Relaxed surfaces of Ni2TiAl (Fm-3m)

Miller indices refer to the conventional cell with roughly a = 5.9 Å. A slab's termination, or an adsorbate's site, needn't be the most stable one. Unless it was free, the lattice is the bulk crystal's, which may come from another functional.

A (110) slab (7 Al, 14 Ni and 7 Ti atoms), relaxed in r2SCAN:
28
Lattice="4.1344 0 0 0 5.8469 0 0 0 27.1032" pbc="T T F"
Ti 0 0 7.304
Al 0 2.923 7.338
Ni 2.067 1.486 7.505
Ni 2.067 4.361 7.505
Al 2.067 0 9.425
Ni 0 1.397 9.377
Ti 2.067 2.923 9.413
Ni 0 4.45 9.377
Ti 0 0 11.48
Ni 2.067 1.475 11.486
Al 0 2.923 11.471
Ni 2.067 4.371 11.486
Al 2.067 0 13.552
Ni 0 1.446 13.552
Ti 2.067 2.923 13.552
Ni 0 4.401 13.552
Ti 0 0 15.624
Ni 2.067 1.475 15.617
Al 0 2.923 15.632
Ni 2.067 4.371 15.617
Al 2.067 0 17.678
Ni 0 1.397 17.726
Ti 2.067 2.923 17.69
Ni 0 4.45 17.726
Ni 2.067 1.486 19.598
Ni 2.067 4.361 19.598
Ti 0 0 19.799
Al 0 2.923 19.765

A (331) slab (16 Al, 32 Ni and 16 Ti atoms), relaxed in r2SCAN:
64
Lattice="4.1344 0 0 0 18.0214 0 0 0 25.431" pbc="T T F"
Ti 0 0.002 7.477
Ni 2.067 16.619 7.891
Ni 0 7.403 7.977
Al 0 15.173 8.024
Al 2.067 6.105 8.079
Ni 0 4.745 8.516
Ni 2.067 13.825 8.525
Ti 2.067 3.296 8.629
Ti 0 12.352 8.65
Ni 0 1.906 9.027
Ni 2.067 10.978 9.179
Al 2.067 0.519 9.341
Al 0 9.515 9.281
Ni 2.067 8.16 9.594
Ni 0 17.119 9.654
Ti 0 6.648 10.03
Ti 2.067 15.655 10.066
Ni 2.067 5.123 10.39
Ni 0 14.159 10.359
Al 0 3.781 10.719
Al 2.067 12.81 10.732
Ni 2.067 2.398 10.978
Ni 0 11.4 10.992
Ti 0 0.946 11.358
Ti 2.067 9.953 11.357
Ni 0 8.555 11.709
Ni 2.067 17.549 11.727
Al 2.067 7.125 12.012
Al 0 16.119 12.055
Ni 0 5.708 12.376
Ni 2.067 14.721 12.388
Ti 2.067 4.272 12.727
Ti 0 13.276 12.704
Ni 0 2.826 13.043
Ni 2.067 11.839 13.055
Al 2.067 1.428 13.376
Al 0 10.422 13.419
Ni 2.067 8.992 13.722
Ni 0 18.019 13.704
Ti 0 7.594 14.074
Ti 2.067 16.601 14.073
Ni 2.067 6.147 14.439
Ni 0 15.149 14.453
Al 0 4.737 14.699
Al 2.067 13.766 14.712
Ni 0 12.425 15.041
Ni 2.067 3.388 15.072
Ti 0 1.892 15.365
Ti 2.067 10.899 15.401
Ni 2.067 0.428 15.777
Ni 0 9.387 15.837
Al 0 17.028 16.09
Al 2.067 8.032 16.15
Ni 0 6.569 16.252
Ni 2.067 15.641 16.404
Ti 2.067 5.195 16.781
Ti 0 14.251 16.802
Ni 0 3.722 16.906
Ni 2.067 12.803 16.915
Al 2.067 2.375 17.407
Al 0 11.442 17.352
Ni 0 0.929 17.54
Ni 2.067 10.144 17.454
Ti 2.067 17.545 17.954

A (111) slab (5 Al, 10 Ni and 5 Ti atoms), relaxed in r2SCAN with the first 10 atoms held:
20
Lattice="4.1344 0 0 -2.0672 3.5805 0 0 0 30.7347" pbc="T T F"
Ni 2.067 1.193 11.57
Al 0 0 12.414
Ni 0 2.387 13.258
Ti 2.067 1.193 14.101
Ni 0 0 14.945
Al 0 2.387 15.789
Ni 2.067 1.193 16.633
Ti 0 0 17.477
Ni 0 2.387 18.321
Al 2.067 1.193 19.165
Ti 0 0 7.426
Ni 0 2.387 8.218
Al 2.067 1.193 8.993
Ni 0 0 9.787
Ti 0 2.387 10.721
Ni 0 0 19.983
Ti 0 2.387 20.845
Ni 2.067 1.193 21.763
Al 0 0 22.522
Ni 0 2.387 23.055

A (211) slab (9 Al, 18 Ni and 9 Ti atoms), relaxed in r2SCAN:
36
Lattice="4.1344 0 0 0 10.1272 0 0 0 24.248" pbc="T T F"
Al 0 1.724 7.446
Ti 0 6.697 7.41
Ni 0 4.217 7.583
Ni 0 9.359 7.6
Ti 2.067 3.36 8.46
Ni 2.067 5.899 8.491
Al 2.067 8.423 8.471
Ni 2.067 0.832 8.577
Ni 0 7.502 9.678
Ni 0 2.466 9.831
Al 0 5.024 9.782
Ti 0 10.083 9.75
Al 2.067 1.666 10.935
Ni 2.067 4.181 10.906
Ti 2.067 6.735 10.908
Ni 2.067 9.269 10.964
Ni 0 0.832 12.121
Ti 0 3.376 12.124
Ni 0 5.919 12.127
Al 0 8.439 12.124
Ti 2.067 0.017 13.34
Ni 2.067 2.571 13.342
Al 2.067 5.085 13.313
Ni 2.067 7.61 13.284
Ni 0 4.285 14.417
Al 0 1.728 14.466
Ti 0 6.796 14.498
Ni 0 9.377 14.57
Ni 2.067 5.919 15.671
Ni 2.067 0.853 15.757
Ti 2.067 3.391 15.788
Al 2.067 8.455 15.777
Ni 0 7.52 16.648
Ni 0 2.535 16.664
Ti 0 0.055 16.838
Al 0 5.028 16.802
